Relaxed structures from a DFT study of an adlayer of TiCp on Al-terminated Al3Ti(110)

They can include metastable forms and reference structures, such as a clean host or a free molecule. Learned potentials proposed many of the starting structures, and made any amorphous part.

A slab (Al88C5H5Ti25, net moment 0.6 μB), relaxed in rev-vdW-DF2 with the first 64 atoms held:
123
Lattice="13.8447 0 0 -3.1364 13.4847 0 0 0 27.5" pbc="T T F"
Al 2.4 0.843 6
Al 9.322 0.843 6
Al 0.277 2.528 6
Al 7.2 2.528 6
Al 5.077 4.214 6
Al 11.999 4.214 6
Al 2.954 5.9 6
Al 9.877 5.9 6
Al 0.832 7.585 6
Al 7.754 7.585 6
Al -1.291 9.271 6
Al 5.631 9.271 6
Al 3.509 10.956 6
Al 10.431 10.956 6
Al 1.386 12.642 6
Al 8.309 12.642 6
Al 0 0 7.355
Ti 6.922 0 7.355
Al 4.8 1.686 7.355
Ti 11.722 1.686 7.355
Ti 2.677 3.371 7.355
Al 9.599 3.371 7.355
Al 0.554 5.057 7.355
Ti 7.477 5.057 7.355
Ti -1.568 6.742 7.355
Al 5.354 6.742 7.355
Ti 3.232 8.428 7.355
Al 10.154 8.428 7.355
Al 1.109 10.114 7.355
Ti 8.031 10.114 7.355
Ti -1.014 11.799 7.355
Al 5.909 11.799 7.355
Al 2.4 0.843 8.71
Al 9.322 0.843 8.71
Al 0.277 2.528 8.71
Al 7.2 2.528 8.71
Al 5.077 4.214 8.71
Al 11.999 4.214 8.71
Al 2.954 5.9 8.71
Al 9.877 5.9 8.71
Al 0.832 7.585 8.71
Al 7.754 7.585 8.71
Al -1.291 9.271 8.71
Al 5.631 9.271 8.71
Al 3.509 10.956 8.71
Al 10.431 10.956 8.71
Al 1.386 12.642 8.71
Al 8.309 12.642 8.71
Ti 0 0 10.066
Al 6.922 0 10.066
Ti 4.8 1.686 10.066
Al 11.722 1.686 10.066
Al 2.677 3.371 10.066
Ti 9.599 3.371 10.066
Ti 0.554 5.057 10.066
Al 7.477 5.057 10.066
Al -1.568 6.742 10.066
Ti 5.354 6.742 10.066
Al 3.232 8.428 10.066
Ti 10.154 8.428 10.066
Ti 1.109 10.114 10.066
Al 8.031 10.114 10.066
Al -1.014 11.799 10.066
Ti 5.909 11.799 10.066
Al 2.401 0.845 11.409
Al 9.323 0.846 11.409
Al 0.277 2.525 11.416
Al 7.203 2.53 11.409
Al 5.077 4.217 11.416
Al 11.996 4.213 11.409
Al 2.953 5.898 11.41
Al 9.876 5.896 11.409
Al 0.823 7.564 11.43
Al 7.751 7.584 11.416
Al -1.31 9.257 11.429
Al 5.632 9.272 11.409
Al 3.527 10.97 11.43
Al 10.429 10.955 11.41
Al 8.311 12.643 11.416
Al 1.395 12.663 11.429
Al 1.108 10.115 12.701
Ti 6.934 0.014 12.762
Ti 11.723 1.685 12.782
Ti 2.677 3.372 12.782
Ti 7.475 5.058 12.782
Ti 12.266 6.729 12.762
Ti 3.213 8.443 12.819
Ti 8.031 10.114 12.782
Ti -0.997 11.786 12.818
Al 4.797 1.67 12.98
Al 9.599 3.372 12.967
Al 0.558 5.074 12.98
Al 5.349 6.747 12.965
Al 10.168 8.435 12.98
Al 5.893 11.793 12.98
Al -3.131 13.481 12.965
Al 9.323 0.842 14.057
Al 2.397 0.859 14.051
Al 0.273 2.531 14.062
Al 7.198 2.529 14.057
Al 5.081 4.213 14.063
Al 12.001 4.214 14.057
Al 2.957 5.885 14.052
Al 9.876 5.902 14.057
Al 0.828 7.614 14.108
Al 7.756 7.582 14.063
Al -1.262 9.275 14.105
Al 5.647 9.272 14.051
Al 3.48 10.953 14.108
Al 10.415 10.956 14.052
Al 1.389 12.613 14.105
Al 8.306 12.646 14.062
Ti 1.103 10.115 15.343
H -1.064 9.251 17.345
C -0.063 9.675 17.334
H -0.45 11.879 17.312
H 1.255 7.857 17.39
C 1.16 8.939 17.357
H 3.291 9.634 17.411
C 2.232 9.875 17.388
C 0.262 11.058 17.352
C 1.674 11.184 17.388
H 2.233 12.116 17.413

A slab (Al88C5H5Ti25, net moment 0.6 μB), relaxed in rev-vdW-DF2 with the first 64 atoms held:
123
Lattice="13.8447 0 0 -3.1364 13.4847 0 0 0 27.5" pbc="T T F"
Al 2.4 0.843 6
Al 9.322 0.843 6
Al 0.277 2.528 6
Al 7.2 2.528 6
Al 5.077 4.214 6
Al 11.999 4.214 6
Al 2.954 5.9 6
Al 9.877 5.9 6
Al 0.832 7.585 6
Al 7.754 7.585 6
Al -1.291 9.271 6
Al 5.631 9.271 6
Al 3.509 10.956 6
Al 10.431 10.956 6
Al 1.386 12.642 6
Al 8.309 12.642 6
Al 0 0 7.355
Ti 6.922 0 7.355
Al 4.8 1.686 7.355
Ti 11.722 1.686 7.355
Ti 2.677 3.371 7.355
Al 9.599 3.371 7.355
Al 0.554 5.057 7.355
Ti 7.477 5.057 7.355
Ti -1.568 6.742 7.355
Al 5.354 6.742 7.355
Ti 3.232 8.428 7.355
Al 10.154 8.428 7.355
Al 1.109 10.114 7.355
Ti 8.031 10.114 7.355
Ti -1.014 11.799 7.355
Al 5.909 11.799 7.355
Al 2.4 0.843 8.71
Al 9.322 0.843 8.71
Al 0.277 2.528 8.71
Al 7.2 2.528 8.71
Al 5.077 4.214 8.71
Al 11.999 4.214 8.71
Al 2.954 5.9 8.71
Al 9.877 5.9 8.71
Al 0.832 7.585 8.71
Al 7.754 7.585 8.71
Al -1.291 9.271 8.71
Al 5.631 9.271 8.71
Al 3.509 10.956 8.71
Al 10.431 10.956 8.71
Al 1.386 12.642 8.71
Al 8.309 12.642 8.71
Ti 0 0 10.066
Al 6.922 0 10.066
Ti 4.8 1.686 10.066
Al 11.722 1.686 10.066
Al 2.677 3.371 10.066
Ti 9.599 3.371 10.066
Ti 0.554 5.057 10.066
Al 7.477 5.057 10.066
Al -1.568 6.742 10.066
Ti 5.354 6.742 10.066
Al 3.232 8.428 10.066
Ti 10.154 8.428 10.066
Ti 1.109 10.114 10.066
Al 8.031 10.114 10.066
Al -1.014 11.799 10.066
Ti 5.909 11.799 10.066
Al 2.401 0.844 11.41
Al 9.323 0.846 11.409
Al 0.277 2.525 11.416
Al 7.203 2.53 11.409
Al 5.078 4.217 11.416
Al 11.996 4.213 11.409
Al 2.953 5.898 11.409
Al 9.876 5.896 11.409
Al 0.823 7.564 11.43
Al 7.751 7.584 11.416
Al -1.309 9.257 11.43
Al 5.633 9.272 11.409
Al 3.527 10.97 11.43
Al 10.43 10.955 11.41
Al 8.311 12.643 11.416
Al 1.395 12.663 11.429
Al 1.109 10.113 12.7
Ti 6.933 0.013 12.762
Ti 11.724 1.684 12.782
Ti 2.677 3.371 12.782
Ti 7.476 5.058 12.782
Ti 12.266 6.728 12.762
Ti 3.214 8.442 12.818
Ti 8.032 10.113 12.782
Ti -0.996 11.785 12.818
Al 4.797 1.669 12.98
Al 9.6 3.371 12.967
Al 0.558 5.073 12.98
Al 5.349 6.746 12.965
Al 10.169 8.434 12.98
Al 5.894 11.792 12.98
Al -3.131 13.48 12.965
Al 9.323 0.841 14.057
Al 2.397 0.857 14.052
Al 0.274 2.53 14.062
Al 7.198 2.528 14.057
Al 5.082 4.212 14.063
Al 12.001 4.213 14.057
Al 2.958 5.883 14.051
Al 9.876 5.901 14.057
Al 0.83 7.613 14.108
Al 7.757 7.581 14.062
Al -1.261 9.274 14.107
Al 5.647 9.271 14.051
Al 3.482 10.953 14.107
Al 10.416 10.955 14.052
Al 1.39 12.613 14.106
Al 8.306 12.645 14.063
Ti 1.112 10.117 15.342
C 2.298 10.297 17.344
H -0.914 11.255 17.34
C 1.322 11.338 17.34
H 2.068 8.067 17.389
H -0.582 8.58 17.422
C 1.608 9.052 17.375
C 0.211 9.323 17.392
H 3.377 10.431 17.367
C 0.038 10.731 17.367
H 1.527 12.405 17.353

A slab (Al88C5H5Ti25, net moment 0.6 μB), relaxed in rev-vdW-DF2 with the first 64 atoms held:
123
Lattice="13.8447 0 0 -3.1364 13.4847 0 0 0 27.5" pbc="T T F"
Al 2.4 0.843 6
Al 9.322 0.843 6
Al 0.277 2.528 6
Al 7.2 2.528 6
Al 5.077 4.214 6
Al 11.999 4.214 6
Al 2.954 5.9 6
Al 9.877 5.9 6
Al 0.832 7.585 6
Al 7.754 7.585 6
Al -1.291 9.271 6
Al 5.631 9.271 6
Al 3.509 10.956 6
Al 10.431 10.956 6
Al 1.386 12.642 6
Al 8.309 12.642 6
Al 0 0 7.355
Ti 6.922 0 7.355
Al 4.8 1.686 7.355
Ti 11.722 1.686 7.355
Ti 2.677 3.371 7.355
Al 9.599 3.371 7.355
Al 0.554 5.057 7.355
Ti 7.477 5.057 7.355
Ti -1.568 6.742 7.355
Al 5.354 6.742 7.355
Ti 3.232 8.428 7.355
Al 10.154 8.428 7.355
Al 1.109 10.114 7.355
Ti 8.031 10.114 7.355
Ti -1.014 11.799 7.355
Al 5.909 11.799 7.355
Al 2.4 0.843 8.71
Al 9.322 0.843 8.71
Al 0.277 2.528 8.71
Al 7.2 2.528 8.71
Al 5.077 4.214 8.71
Al 11.999 4.214 8.71
Al 2.954 5.9 8.71
Al 9.877 5.9 8.71
Al 0.832 7.585 8.71
Al 7.754 7.585 8.71
Al -1.291 9.271 8.71
Al 5.631 9.271 8.71
Al 3.509 10.956 8.71
Al 10.431 10.956 8.71
Al 1.386 12.642 8.71
Al 8.309 12.642 8.71
Ti 0 0 10.066
Al 6.922 0 10.066
Ti 4.8 1.686 10.066
Al 11.722 1.686 10.066
Al 2.677 3.371 10.066
Ti 9.599 3.371 10.066
Ti 0.554 5.057 10.066
Al 7.477 5.057 10.066
Al -1.568 6.742 10.066
Ti 5.354 6.742 10.066
Al 3.232 8.428 10.066
Ti 10.154 8.428 10.066
Ti 1.109 10.114 10.066
Al 8.031 10.114 10.066
Al -1.014 11.799 10.066
Ti 5.909 11.799 10.066
Al 2.399 0.842 11.41
Al 9.321 0.84 11.409
Al 0.268 2.507 11.43
Al 7.196 2.527 11.417
Al 5.078 4.215 11.409
Al 11.98 4.201 11.429
Al 2.973 5.913 11.43
Al 9.875 5.899 11.409
Al 0.84 7.607 11.429
Al 7.757 7.587 11.416
Al -1.29 9.273 11.409
Al 5.632 9.274 11.409
Al 3.512 10.958 11.409
Al 10.43 10.953 11.416
Al 1.386 12.645 11.416
Al 8.305 12.641 11.409
Al 0.554 5.058 12.7
Ti 6.92 0.002 12.782
Ti 11.711 1.673 12.763
Ti 2.659 3.386 12.819
Ti 7.476 5.058 12.782
Ti -1.552 6.729 12.818
Ti 3.242 8.443 12.762
Ti 8.032 10.113 12.782
Ti -1.014 11.8 12.782
Al 0.003 0.017 12.98
Al 4.794 1.69 12.965
Al 9.614 3.379 12.98
Al 5.338 6.736 12.98
Al 10.159 8.425 12.965
Al 1.105 10.098 12.979
Al 5.908 11.8 12.967
Al 2.402 0.829 14.052
Al 9.321 0.845 14.057
Al 7.202 2.525 14.063
Al 0.273 2.558 14.108
Al 5.092 4.215 14.051
Al 12.027 4.218 14.105
Al 2.924 5.896 14.108
Al 9.861 5.9 14.051
Al 0.833 7.557 14.106
Al 7.751 7.59 14.062
Al -1.294 9.288 14.051
Al 5.631 9.27 14.057
Al 3.507 10.957 14.057
Al 10.426 10.959 14.062
Al 1.39 12.641 14.062
Al 8.31 12.642 14.057
Ti 0.547 5.056 15.342
C 0.463 3.854 17.346
H 12.144 4.458 17.338
C -0.652 4.745 17.327
H -0.745 6.983 17.336
H 0.414 2.769 17.373
H 2.666 4.262 17.396
C 1.647 4.642 17.389
C 1.27 6.011 17.399
C -0.148 6.074 17.357
H 1.946 6.861 17.43

A slab (Al88C5H5Ti25, net moment 1.2 μB), relaxed in rev-vdW-DF2 with the first 64 atoms held:
123
Lattice="13.8447 0 0 -3.1364 13.4847 0 0 0 27.5" pbc="T T F"
Al 2.4 0.843 6
Al 9.322 0.843 6
Al 0.277 2.528 6
Al 7.2 2.528 6
Al 5.077 4.214 6
Al 11.999 4.214 6
Al 2.954 5.9 6
Al 9.877 5.9 6
Al 0.832 7.585 6
Al 7.754 7.585 6
Al -1.291 9.271 6
Al 5.631 9.271 6
Al 3.509 10.956 6
Al 10.431 10.956 6
Al 1.386 12.642 6
Al 8.309 12.642 6
Al 0 0 7.355
Ti 6.922 0 7.355
Al 4.8 1.686 7.355
Ti 11.722 1.686 7.355
Ti 2.677 3.371 7.355
Al 9.599 3.371 7.355
Al 0.554 5.057 7.355
Ti 7.477 5.057 7.355
Ti -1.568 6.742 7.355
Al 5.354 6.742 7.355
Ti 3.232 8.428 7.355
Al 10.154 8.428 7.355
Al 1.109 10.114 7.355
Ti 8.031 10.114 7.355
Ti -1.014 11.799 7.355
Al 5.909 11.799 7.355
Al 2.4 0.843 8.71
Al 9.322 0.843 8.71
Al 0.277 2.528 8.71
Al 7.2 2.528 8.71
Al 5.077 4.214 8.71
Al 11.999 4.214 8.71
Al 2.954 5.9 8.71
Al 9.877 5.9 8.71
Al 0.832 7.585 8.71
Al 7.754 7.585 8.71
Al -1.291 9.271 8.71
Al 5.631 9.271 8.71
Al 3.509 10.956 8.71
Al 10.431 10.956 8.71
Al 1.386 12.642 8.71
Al 8.309 12.642 8.71
Ti 0 0 10.066
Al 6.922 0 10.066
Ti 4.8 1.686 10.066
Al 11.722 1.686 10.066
Al 2.677 3.371 10.066
Ti 9.599 3.371 10.066
Ti 0.554 5.057 10.066
Al 7.477 5.057 10.066
Al -1.568 6.742 10.066
Ti 5.354 6.742 10.066
Al 3.232 8.428 10.066
Ti 10.154 8.428 10.066
Ti 1.109 10.114 10.066
Al 8.031 10.114 10.066
Al -1.014 11.799 10.066
Ti 5.909 11.799 10.066
Al 2.394 0.847 11.411
Al 9.332 0.855 11.417
Al 0.274 2.53 11.416
Al 7.209 2.541 11.416
Al 5.072 4.218 11.411
Al 11.998 4.214 11.414
Al 2.953 5.902 11.416
Al 9.877 5.899 11.415
Al 0.831 7.586 11.415
Al 7.755 7.583 11.416
Al -1.29 9.271 11.415
Al 5.637 9.267 11.412
Al 3.499 10.944 11.416
Al 10.434 10.956 11.416
Al 1.376 12.63 11.415
Al 8.313 12.638 11.412
Ti 6.92 0.001 12.664
Ti 11.715 1.679 12.784
Ti 2.679 3.37 12.792
Ti 7.471 5.048 12.785
Ti -1.569 6.743 12.785
Ti 3.237 8.437 12.784
Ti 8.028 10.116 12.792
Ti -1.007 11.807 12.785
Al -0.001 0 12.954
Al 4.801 1.685 12.981
Al 9.601 3.374 12.962
Al 0.552 5.059 12.97
Al 5.354 6.743 12.954
Al 10.155 8.427 12.97
Al 1.107 10.112 12.964
Al 5.904 11.803 12.986
Al 2.381 0.844 14.062
Al 9.36 0.866 14.108
Al 0.268 2.533 14.064
Al 7.21 2.566 14.105
Al 5.072 4.233 14.062
Al 11.996 4.213 14.062
Al 2.948 5.908 14.065
Al 9.876 5.897 14.062
Al 0.832 7.589 14.062
Al 7.759 7.579 14.065
Al -1.288 9.272 14.062
Al 5.636 9.254 14.064
Al 3.496 10.915 14.107
Al 10.439 10.953 14.065
Al 1.352 12.624 14.104
Al 8.326 12.643 14.064
Ti 3.791 13.479 15.262
C 7.862 0.753 17.316
C 6.487 1.123 17.274
H 6.096 2.137 17.29
H 3.199 11.255 17.325
H 5.714 12.231 17.322
C 3.477 12.305 17.288
C 4.799 12.821 17.321
H 1.489 13.354 17.283
C 2.575 13.412 17.258
H 8.705 1.439 17.357

A slab (Al88C5H5Ti25, net moment 1.2 μB), relaxed in rev-vdW-DF2 with the first 64 atoms held:
123
Lattice="13.8447 0 0 -3.1364 13.4847 0 0 0 27.5" pbc="T T F"
Al 2.4 0.843 6
Al 9.322 0.843 6
Al 0.277 2.528 6
Al 7.2 2.528 6
Al 5.077 4.214 6
Al 11.999 4.214 6
Al 2.954 5.9 6
Al 9.877 5.9 6
Al 0.832 7.585 6
Al 7.754 7.585 6
Al -1.291 9.271 6
Al 5.631 9.271 6
Al 3.509 10.956 6
Al 10.431 10.956 6
Al 1.386 12.642 6
Al 8.309 12.642 6
Al 0 0 7.355
Ti 6.922 0 7.355
Al 4.8 1.686 7.355
Ti 11.722 1.686 7.355
Ti 2.677 3.371 7.355
Al 9.599 3.371 7.355
Al 0.554 5.057 7.355
Ti 7.477 5.057 7.355
Ti -1.568 6.742 7.355
Al 5.354 6.742 7.355
Ti 3.232 8.428 7.355
Al 10.154 8.428 7.355
Al 1.109 10.114 7.355
Ti 8.031 10.114 7.355
Ti -1.014 11.799 7.355
Al 5.909 11.799 7.355
Al 2.4 0.843 8.71
Al 9.322 0.843 8.71
Al 0.277 2.528 8.71
Al 7.2 2.528 8.71
Al 5.077 4.214 8.71
Al 11.999 4.214 8.71
Al 2.954 5.9 8.71
Al 9.877 5.9 8.71
Al 0.832 7.585 8.71
Al 7.754 7.585 8.71
Al -1.291 9.271 8.71
Al 5.631 9.271 8.71
Al 3.509 10.956 8.71
Al 10.431 10.956 8.71
Al 1.386 12.642 8.71
Al 8.309 12.642 8.71
Ti 0 0 10.066
Al 6.922 0 10.066
Ti 4.8 1.686 10.066
Al 11.722 1.686 10.066
Al 2.677 3.371 10.066
Ti 9.599 3.371 10.066
Ti 0.554 5.057 10.066
Al 7.477 5.057 10.066
Al -1.568 6.742 10.066
Ti 5.354 6.742 10.066
Al 3.232 8.428 10.066
Ti 10.154 8.428 10.066
Ti 1.109 10.114 10.066
Al 8.031 10.114 10.066
Al -1.014 11.799 10.066
Ti 5.909 11.799 10.066
Al 2.399 0.843 11.415
Al 9.317 0.846 11.412
Al 0.278 2.528 11.415
Al 7.198 2.531 11.416
Al 5.077 4.215 11.414
Al 12.001 4.211 11.416
Al 2.955 5.899 11.415
Al 9.882 5.896 11.412
Al 0.834 7.584 11.416
Al 7.745 7.573 11.416
Al -1.286 9.266 11.412
Al 5.622 9.259 11.418
Al 3.504 10.96 11.412
Al 10.441 10.969 11.414
Al 1.383 12.643 11.416
Al 8.318 12.654 11.416
Ti 8.033 10.114 12.664
Ti 11.717 1.676 12.785
Ti 2.678 3.371 12.785
Ti 7.482 5.064 12.784
Ti 12.274 6.744 12.792
Ti 3.239 8.434 12.785
Ti -1.02 11.791 12.784
Ti 3.789 13.482 12.792
Al 0.002 0.001 12.965
Al 4.798 1.686 12.969
Al 9.6 3.369 12.954
Al 0.556 5.055 12.97
Al 5.352 6.74 12.961
Al 10.151 8.429 12.984
Al 1.11 10.113 12.954
Al 5.912 11.796 12.983
Al 2.397 0.841 14.062
Al 9.318 0.858 14.063
Al 0.277 2.525 14.062
Al 7.195 2.534 14.064
Al 5.078 4.217 14.062
Al 12.005 4.205 14.065
Al 2.958 5.9 14.062
Al 9.881 5.879 14.063
Al 7.742 7.543 14.104
Al 0.841 7.581 14.065
Al 5.598 9.249 14.109
Al -1.272 9.269 14.062
Al 3.491 10.956 14.063
Al 10.469 10.976 14.102
Al 1.379 12.645 14.065
Al 8.32 12.678 14.107
Ti 8.043 10.107 15.261
C 9.249 10.408 17.249
H 9.335 8.168 17.266
C 7.323 9.148 17.329
C 8.741 9.079 17.279
C 6.948 10.518 17.321
H 10.298 10.692 17.273
H 5.929 10.9 17.344
C 8.134 11.303 17.275
H 8.186 12.388 17.318
H 6.644 8.3 17.37

A slab (Al88C10H10Ti26, net moment 1.8 μB), relaxed in rev-vdW-DF2 with the first 64 atoms held:
134
Lattice="13.8447 0 0 -3.1364 13.4847 0 0 0 27.5" pbc="T T F"
Al 2.4 0.843 6
Al 9.322 0.843 6
Al 0.277 2.528 6
Al 7.2 2.528 6
Al 5.077 4.214 6
Al 11.999 4.214 6
Al 2.954 5.9 6
Al 9.877 5.9 6
Al 0.832 7.585 6
Al 7.754 7.585 6
Al -1.291 9.271 6
Al 5.631 9.271 6
Al 3.509 10.956 6
Al 10.431 10.956 6
Al 1.386 12.642 6
Al 8.309 12.642 6
Al 0 0 7.355
Ti 6.922 0 7.355
Al 4.8 1.686 7.355
Ti 11.722 1.686 7.355
Ti 2.677 3.371 7.355
Al 9.599 3.371 7.355
Al 0.554 5.057 7.355
Ti 7.477 5.057 7.355
Ti -1.568 6.742 7.355
Al 5.354 6.742 7.355
Ti 3.232 8.428 7.355
Al 10.154 8.428 7.355
Al 1.109 10.114 7.355
Ti 8.031 10.114 7.355
Ti -1.014 11.799 7.355
Al 5.909 11.799 7.355
Al 2.4 0.843 8.71
Al 9.322 0.843 8.71
Al 0.277 2.528 8.71
Al 7.2 2.528 8.71
Al 5.077 4.214 8.71
Al 11.999 4.214 8.71
Al 2.954 5.9 8.71
Al 9.877 5.9 8.71
Al 0.832 7.585 8.71
Al 7.754 7.585 8.71
Al -1.291 9.271 8.71
Al 5.631 9.271 8.71
Al 3.509 10.956 8.71
Al 10.431 10.956 8.71
Al 1.386 12.642 8.71
Al 8.309 12.642 8.71
Ti 0 0 10.066
Al 6.922 0 10.066
Ti 4.8 1.686 10.066
Al 11.722 1.686 10.066
Al 2.677 3.371 10.066
Ti 9.599 3.371 10.066
Ti 0.554 5.057 10.066
Al 7.477 5.057 10.066
Al -1.568 6.742 10.066
Ti 5.354 6.742 10.066
Al 3.232 8.428 10.066
Ti 10.154 8.428 10.066
Ti 1.109 10.114 10.066
Al 8.031 10.114 10.066
Al -1.014 11.799 10.066
Ti 5.909 11.799 10.066
Al 9.317 0.846 11.402
Al 0.284 2.548 11.402
Al 7.197 2.528 11.416
Al 5.077 4.213 11.412
Al 11.995 4.219 11.399
Al 2.96 5.896 11.41
Al 9.876 5.903 11.416
Al 0.837 7.578 11.397
Al 7.754 7.586 11.413
Al -1.293 9.264 11.399
Al 5.636 9.266 11.411
Al 3.519 10.954 11.401
Al 1.392 12.646 11.414
Al 8.289 12.632 11.416
Al 2.419 0.855 11.479
Al 10.423 10.934 11.481
Ti -1.009 11.79 12.736
Al 10.704 13.479 12.741
Ti 11.728 1.683 12.788
Ti 2.685 3.375 12.77
Ti 7.48 5.054 12.785
Ti -1.557 6.756 12.78
Ti 3.235 8.426 12.784
Ti 8.028 10.106 12.775
Ti 3.778 13.473 12.782
Al 4.774 1.67 12.99
Al 9.601 3.368 12.97
Al 0.56 5.042 12.966
Al 5.359 6.739 12.969
Al 10.16 8.455 12.995
Al 1.12 10.11 12.952
Al 5.925 11.799 12.964
Al 9.301 0.83 14.035
Al 0.288 2.491 14.048
Al 12.003 4.236 14.028
Al 0.848 7.558 14.027
Al 3.54 10.954 14.037
Al 7.197 2.521 14.061
Al 5.081 4.203 14.059
Al 2.963 5.887 14.058
Al 9.883 5.902 14.061
Al 7.763 7.583 14.062
Al -1.289 9.234 14.06
Al 5.645 9.267 14.059
Al 1.428 12.649 14.089
Al 8.343 12.653 14.079
Al 2.375 0.814 14.253
Al 10.441 11.003 14.262
Ti 13.827 0.056 15.459
Ti -0.878 11.669 15.472
H 1.624 9.905 16.098
H 11.368 1.809 16.246
C 0.802 10.38 16.631
C 12.213 1.331 16.735
H -0.078 2.947 16.727
H -0.74 8.753 16.704
C -0.353 1.914 16.936
C -0.461 9.786 16.904
C 0.803 11.689 17.18
H 1.637 12.386 17.173
C 12.244 0.013 17.252
H 8.277 12.794 17.265
C 0.472 0.955 17.587
C -1.243 10.73 17.623
C -0.463 11.905 17.793
C 10.405 13.264 17.783
H 1.496 1.128 17.902
H -2.247 10.549 17.994
H 10.718 12.364 18.297
H -0.753 12.797 18.334

A slab (Al88C10H10Ti26), relaxed in rev-vdW-DF2 with the first 64 atoms held:
134
Lattice="13.8447 0 0 -3.1364 13.4847 0 0 0 27.5" pbc="T T F"
Al 2.4 0.843 6
Al 9.322 0.843 6
Al 0.277 2.528 6
Al 7.2 2.528 6
Al 5.077 4.214 6
Al 11.999 4.214 6
Al 2.954 5.9 6
Al 9.877 5.9 6
Al 0.832 7.585 6
Al 7.754 7.585 6
Al -1.291 9.271 6
Al 5.631 9.271 6
Al 3.509 10.956 6
Al 10.431 10.956 6
Al 1.386 12.642 6
Al 8.309 12.642 6
Al 0 0 7.355
Ti 6.922 0 7.355
Al 4.8 1.686 7.355
Ti 11.722 1.686 7.355
Ti 2.677 3.371 7.355
Al 9.599 3.371 7.355
Al 0.554 5.057 7.355
Ti 7.477 5.057 7.355
Ti -1.568 6.742 7.355
Al 5.354 6.742 7.355
Ti 3.232 8.428 7.355
Al 10.154 8.428 7.355
Al 1.109 10.114 7.355
Ti 8.031 10.114 7.355
Ti -1.014 11.799 7.355
Al 5.909 11.799 7.355
Al 2.4 0.843 8.71
Al 9.322 0.843 8.71
Al 0.277 2.528 8.71
Al 7.2 2.528 8.71
Al 5.077 4.214 8.71
Al 11.999 4.214 8.71
Al 2.954 5.9 8.71
Al 9.877 5.9 8.71
Al 0.832 7.585 8.71
Al 7.754 7.585 8.71
Al -1.291 9.271 8.71
Al 5.631 9.271 8.71
Al 3.509 10.956 8.71
Al 10.431 10.956 8.71
Al 1.386 12.642 8.71
Al 8.309 12.642 8.71
Ti 0 0 10.066
Al 6.922 0 10.066
Ti 4.8 1.686 10.066
Al 11.722 1.686 10.066
Al 2.677 3.371 10.066
Ti 9.599 3.371 10.066
Ti 0.554 5.057 10.066
Al 7.477 5.057 10.066
Al -1.568 6.742 10.066
Ti 5.354 6.742 10.066
Al 3.232 8.428 10.066
Ti 10.154 8.428 10.066
Ti 1.109 10.114 10.066
Al 8.031 10.114 10.066
Al -1.014 11.799 10.066
Ti 5.909 11.799 10.066
Al 2.381 0.828 11.431
Al 9.325 0.839 11.403
Al 0.267 2.507 11.432
Al 7.219 2.541 11.43
Al 5.087 4.235 11.432
Al 11.98 4.201 11.431
Al 2.973 5.914 11.431
Al 9.874 5.903 11.403
Al 0.839 7.607 11.429
Al 7.758 7.586 11.411
Al -1.295 9.273 11.403
Al 5.632 9.275 11.411
Al 3.513 10.954 11.403
Al 10.431 10.952 11.411
Al 1.378 12.62 11.428
Al 8.304 12.641 11.411
Al 4.797 1.69 12.699
Al 0.558 5.052 12.699
Ti 6.908 0.011 12.814
Ti 11.713 1.675 12.762
Ti 7.486 5.068 12.762
Ti -1.553 6.731 12.814
Ti 3.24 8.438 12.762
Ti 8.031 10.114 12.785
Ti -1.022 11.788 12.762
Ti 2.677 3.371 12.854
Al 0.023 0.029 12.999
Al 9.6 3.371 12.996
Al 5.331 6.713 12.999
Al 10.157 8.425 12.969
Al 1.109 10.113 12.997
Al 5.906 11.802 12.969
Al 9.34 0.845 14.044
Al 9.859 5.897 14.044
Al -1.293 9.287 14.044
Al 3.511 10.94 14.044
Al 2.438 0.828 14.111
Al 7.171 2.512 14.108
Al 0.257 2.564 14.114
Al 5.098 4.178 14.114
Al 12.028 4.23 14.108
Al 2.916 5.914 14.111
Al 0.823 7.557 14.104
Al 7.748 7.586 14.057
Al 5.634 9.265 14.056
Al 10.429 10.962 14.056
Al 8.315 12.641 14.057
Al 1.395 12.67 14.103
Ti 4.805 1.67 15.34
Ti 0.549 5.072 15.34
H 6.966 0.468 17.175
H 12.234 6.267 17.178
H 0.796 7.482 17.248
H 1.42 12.742 17.246
C 4.735 0.329 17.272
C 6.004 0.966 17.276
C -0.648 5.771 17.277
C 0.62 6.41 17.273
H 2.665 1.171 17.447
C 3.736 1.344 17.38
C 5.801 2.365 17.386
C 4.401 2.602 17.448
H 6.578 3.125 17.417
H 12.627 3.611 17.418
C 0.959 4.138 17.447
C -0.442 4.372 17.387
C 1.621 5.398 17.379
H 2.692 5.572 17.445
H 1.435 3.166 17.533
H 3.926 3.575 17.536
